Relaxed structures: Fm-3m HfC(100) on F-43m CuI(110)

12 cells of HfC(100) on 5 of CuI(110), with [02-1] along [1-11]; the film is strained by +2.1% and −3.7% in the plane and +0.4% along its normal. The learned potential PET-MAD placed the film on the substrate, for up to three pairs of terminations. DFT then relaxed up to 6 Å on each side of the interface, with the rest of the substrate held and the rest of the film rigid, and the same atoms of each slab alone.

The interface (60 C, 45 Cu, 60 Hf and 45 I atoms), relaxed in r2SCAN+rVV10:
210
Lattice="-8.4643 5.9851 0 -4.2321 -11.9703 0 0 0 43.2" pbc="T T F"
I -10.597 -4.554 7.129
I -6.365 -4.554 7.129
I -2.132 -4.554 7.129
I -6.365 1.431 7.129
I -2.132 1.431 7.129
Cu -4.25 -11.303 8.32
Cu -8.482 -5.318 8.32
Cu -4.25 -5.318 8.32
Cu -8.482 0.667 8.32
Cu -4.25 0.667 8.32
Cu -6.327 -9.253 9.311
Cu -10.559 -3.268 9.311
Cu -6.327 -3.268 9.311
Cu -2.095 -3.268 9.311
Cu -6.327 2.718 9.311
I -8.451 -7.624 9.443
I -4.219 -7.624 9.443
I -8.451 -1.639 9.443
I -4.219 -1.639 9.443
I -8.451 4.346 9.443
Cu -8.458 -6.029 11.444
Cu -4.226 -6.029 11.444
Cu -8.458 -0.044 11.444
Cu -4.226 -0.044 11.444
Cu -8.458 5.941 11.444
I -10.576 -4.537 11.567
I -6.344 -4.537 11.567
I -2.112 -4.537 11.567
I -6.344 1.448 11.567
I -2.112 1.448 11.567
Cu -6.348 -8.978 13.641
I -8.464 -7.481 13.641
I -4.232 -7.481 13.641
Cu -10.58 -2.993 13.641
Cu -6.348 -2.993 13.641
Cu -2.116 -2.993 13.641
I -8.464 -1.496 13.641
I -4.232 -1.496 13.641
Cu -6.348 2.993 13.641
I -8.464 4.489 13.641
Cu -8.464 -5.985 15.757
Cu -4.232 -5.985 15.757
I -10.58 -4.489 15.757
I -6.348 -4.489 15.757
I -2.116 -4.489 15.757
Cu -8.464 0 15.757
Cu -4.232 0 15.757
Cu 0 0 15.757
I -6.348 1.496 15.757
I -2.116 1.496 15.757
Cu -6.348 -8.978 17.873
I -8.464 -7.481 17.873
I -4.232 -7.481 17.873
Cu -10.58 -2.993 17.873
Cu -6.348 -2.993 17.873
Cu -2.116 -2.993 17.873
I -8.464 -1.496 17.873
I -4.232 -1.496 17.873
Cu -6.348 2.993 17.873
I -8.464 4.489 17.873
I -10.562 -4.557 19.887
I -6.36 -4.573 19.891
I -2.095 -4.562 19.907
I -6.322 1.459 19.928
I -2.151 1.484 19.938
Cu -4.225 -6.004 20.026
Cu -0.025 -0.001 20.005
Cu -8.463 -6.075 20.087
Cu -8.425 -0.084 20.081
Cu -4.231 -0.098 20.103
Cu -6.341 3.211 21.821
Cu -10.533 -2.979 21.894
Cu -6.434 -3.012 21.907
Cu -2.03 -2.912 21.865
Cu -6.41 -8.89 21.997
I -8.459 4.558 22.118
I -4.217 -7.563 22.187
I -4.283 -1.641 22.214
I -8.461 -1.533 22.211
I -8.453 -7.372 22.365
I -2.544 1.135 23.726
I -5.996 -4.729 23.833
I -6.26 1.403 23.767
I -10.825 -4.53 23.896
I -1.938 -4.52 23.886
Cu -4.186 -7.673 24.829
Cu -4.9 -0.635 24.816
Cu -7.361 -6.628 24.864
Cu -8.327 0.446 24.926
Cu -4.682 -10.388 24.976
C -4.019 -7.583 26.733
C -7.244 -6.619 26.802
C -1.907 -1.612 26.845
C -5.074 -0.624 26.761
Hf -2.932 0.387 26.834
Hf -6.139 1.41 26.816
C -5.063 -10.595 26.881
Hf -6.185 -8.608 26.888
Hf -9.341 -7.601 26.916
C -10.365 -5.629 26.92
Hf -5.085 -5.554 26.857
Hf -8.268 -4.581 26.905
C -3.028 -4.602 26.919
Hf -11.363 -3.621 26.873
C -6.158 -3.581 26.92
C -9.298 -2.6 26.854
Hf -4.02 -2.618 26.909
Hf -7.205 -1.636 26.913
Hf -10.37 -0.599 26.88
C -8.274 0.37 26.856
Hf -9.354 2.413 26.859
C -4.032 2.383 26.87
C -7.218 3.383 26.851
Hf -8.223 5.357 26.929
C -6.136 -8.587 29.112
C -5.098 -5.611 29.128
C -8.258 -4.606 29.138
C -11.428 -3.594 29.143
C -4.027 -2.595 29.142
C -7.196 -1.598 29.136
C -10.386 -0.616 29.12
Hf -5.078 -0.604 29.148
Hf -8.252 0.394 29.138
C -2.971 0.383 29.123
C -6.143 1.377 29.123
C -9.32 2.379 29.134
C -8.261 5.37 29.147
Hf -5.076 -10.585 29.151
C -9.316 -7.601 29.15
Hf -4.033 -7.596 29.154
Hf -7.198 -6.596 29.157
Hf -10.368 -5.599 29.181
Hf -2.968 -4.604 29.166
Hf -6.144 -3.606 29.175
Hf -9.327 -2.603 29.172
Hf -1.915 -1.603 29.162
Hf -4.039 2.369 29.152
Hf -7.207 3.366 29.167
C -5.086 -10.587 31.47
Hf -6.144 -8.592 31.47
Hf -9.318 -7.595 31.47
C -4.028 -7.595 31.47
C -7.202 -6.597 31.47
C -10.376 -5.6 31.47
Hf -5.086 -5.6 31.47
Hf -8.26 -4.602 31.47
C -2.97 -4.602 31.47
Hf -11.434 -3.605 31.47
C -6.144 -3.605 31.47
C -9.318 -2.607 31.47
Hf -4.028 -2.607 31.47
Hf -7.202 -1.61 31.47
C -1.912 -1.61 31.47
Hf -10.376 -0.612 31.47
C -5.086 -0.612 31.47
C -8.26 0.385 31.47
Hf -2.97 0.385 31.47
Hf -6.144 1.383 31.47
Hf -9.318 2.38 31.47
C -4.028 2.38 31.47
C -7.202 3.378 31.47
Hf -8.26 5.373 31.47
Hf -5.084 -10.585 33.75
C -6.147 -8.593 33.807
C -9.321 -7.595 33.807
Hf -4.026 -7.593 33.75
Hf -7.2 -6.595 33.75
Hf -10.374 -5.598 33.75
C -5.089 -5.6 33.807
C -8.263 -4.603 33.807
Hf -2.968 -4.6 33.75
C -11.437 -3.605 33.807
Hf -6.142 -3.603 33.75
Hf -9.316 -2.605 33.75
C -4.031 -2.608 33.807
C -7.205 -1.61 33.807
Hf -1.91 -1.608 33.75
C -10.379 -0.613 33.807
Hf -5.084 -0.61 33.75
Hf -8.258 0.387 33.75
C -2.973 0.385 33.807
C -6.147 1.382 33.807
C -9.321 2.38 33.807
Hf -4.026 2.382 33.75
Hf -7.2 3.38 33.75
C -8.263 5.372 33.807
Hf -6.145 -8.592 36.015
Hf -9.319 -7.594 36.015
Hf -5.087 -5.599 36.015
Hf -8.261 -4.602 36.015
Hf -11.435 -3.604 36.015
Hf -4.029 -2.607 36.015
Hf -7.203 -1.609 36.015
Hf -10.377 -0.612 36.015
Hf -2.971 0.386 36.015
Hf -6.145 1.383 36.015
Hf -9.319 2.381 36.015
Hf -8.261 5.373 36.015
C -5.088 -10.588 36.097
C -4.029 -7.596 36.097
C -7.204 -6.598 36.097
C -10.378 -5.601 36.097
C -2.971 -4.603 36.097
C -6.146 -3.606 36.097
C -9.32 -2.608 36.097
C -1.913 -1.611 36.097
C -5.088 -0.613 36.097
C -8.262 0.384 36.097
C -4.029 2.38 36.097
C -7.204 3.377 36.097

The strained slab of Fm-3m HfC(100) alone (60 C and 60 Hf atoms), relaxed in r2SCAN+rVV10:
120
Lattice="-8.4643 5.9851 0 -4.2321 -11.9703 0 0 0 22.4" pbc="T T F"
C -5.087 -10.591 6.548
C -4.029 -7.598 6.548
C -7.203 -6.601 6.548
C -10.377 -5.603 6.548
C -2.971 -4.606 6.548
C -6.145 -3.608 6.548
C -9.32 -2.611 6.548
C -1.913 -1.613 6.548
C -5.087 -0.616 6.548
C -8.261 0.382 6.548
C -4.029 2.377 6.548
C -7.203 3.374 6.548
Hf -6.145 -8.596 6.633
Hf -9.319 -7.598 6.633
Hf -5.087 -5.603 6.633
Hf -8.261 -4.605 6.633
Hf -11.435 -3.608 6.633
Hf -4.029 -2.61 6.633
Hf -7.203 -1.613 6.633
Hf -10.377 -0.615 6.633
Hf -2.971 0.382 6.633
Hf -6.145 1.38 6.633
Hf -9.319 2.377 6.633
Hf -8.261 5.37 6.633
Hf -5.086 -10.59 8.898
C -6.145 -8.596 8.863
C -9.319 -7.598 8.863
Hf -4.028 -7.598 8.898
Hf -7.203 -6.6 8.898
Hf -10.377 -5.603 8.898
C -5.087 -5.603 8.863
C -8.261 -4.606 8.863
Hf -2.97 -4.605 8.898
C -11.435 -3.608 8.863
Hf -6.144 -3.608 8.898
Hf -9.319 -2.61 8.898
C -4.029 -2.611 8.863
C -7.203 -1.613 8.863
Hf -1.912 -1.613 8.898
C -10.377 -0.615 8.863
Hf -5.086 -0.615 8.898
Hf -8.261 0.382 8.898
C -2.971 0.382 8.863
C -6.145 1.379 8.863
C -9.319 2.377 8.863
Hf -4.028 2.377 8.898
Hf -7.202 3.375 8.898
C -8.261 5.37 8.863
C -5.086 -10.59 11.201
Hf -6.144 -8.595 11.201
Hf -9.319 -7.598 11.201
C -4.028 -7.598 11.201
C -7.203 -6.6 11.201
C -10.377 -5.603 11.201
Hf -5.086 -5.603 11.201
Hf -8.261 -4.605 11.201
C -2.97 -4.605 11.201
Hf -11.435 -3.608 11.201
C -6.144 -3.608 11.201
C -9.319 -2.61 11.201
Hf -4.028 -2.61 11.201
Hf -7.203 -1.613 11.201
C -1.912 -1.613 11.201
Hf -10.377 -0.615 11.201
C -5.086 -0.615 11.201
C -8.261 0.382 11.201
Hf -2.97 0.382 11.201
Hf -6.144 1.38 11.201
Hf -9.319 2.377 11.201
C -4.028 2.377 11.201
C -7.202 3.375 11.201
Hf -8.261 5.37 11.201
Hf -5.085 -10.588 13.481
C -6.147 -8.596 13.538
C -9.321 -7.598 13.538
Hf -4.027 -7.596 13.481
Hf -7.201 -6.598 13.481
Hf -10.375 -5.601 13.481
C -5.089 -5.603 13.538
C -8.263 -4.606 13.538
Hf -2.969 -4.603 13.481
C -11.437 -3.608 13.538
Hf -6.143 -3.606 13.481
Hf -9.317 -2.608 13.481
C -4.031 -2.611 13.538
C -7.205 -1.613 13.538
Hf -1.911 -1.611 13.481
C -10.379 -0.616 13.538
Hf -5.085 -0.613 13.481
Hf -8.259 0.384 13.481
C -2.973 0.382 13.538
C -6.147 1.379 13.538
C -9.321 2.377 13.538
Hf -4.027 2.379 13.481
Hf -7.201 3.377 13.481
C -8.263 5.369 13.538
Hf -6.146 -8.595 15.746
Hf -9.32 -7.597 15.746
Hf -5.088 -5.602 15.746
Hf -8.262 -4.605 15.746
Hf -11.436 -3.607 15.746
Hf -4.03 -2.61 15.746
Hf -7.204 -1.612 15.746
Hf -10.378 -0.615 15.746
Hf -2.972 0.383 15.746
Hf -6.146 1.38 15.746
Hf -9.32 2.378 15.746
Hf -8.262 5.37 15.746
C -5.088 -10.591 15.828
C -4.03 -7.599 15.828
C -7.204 -6.601 15.828
C -10.378 -5.604 15.828
C -2.972 -4.606 15.828
C -6.146 -3.609 15.828
C -9.32 -2.611 15.828
C -1.914 -1.614 15.828
C -5.088 -0.616 15.828
C -8.262 0.381 15.828
C -4.03 2.377 15.828
C -7.204 3.374 15.828
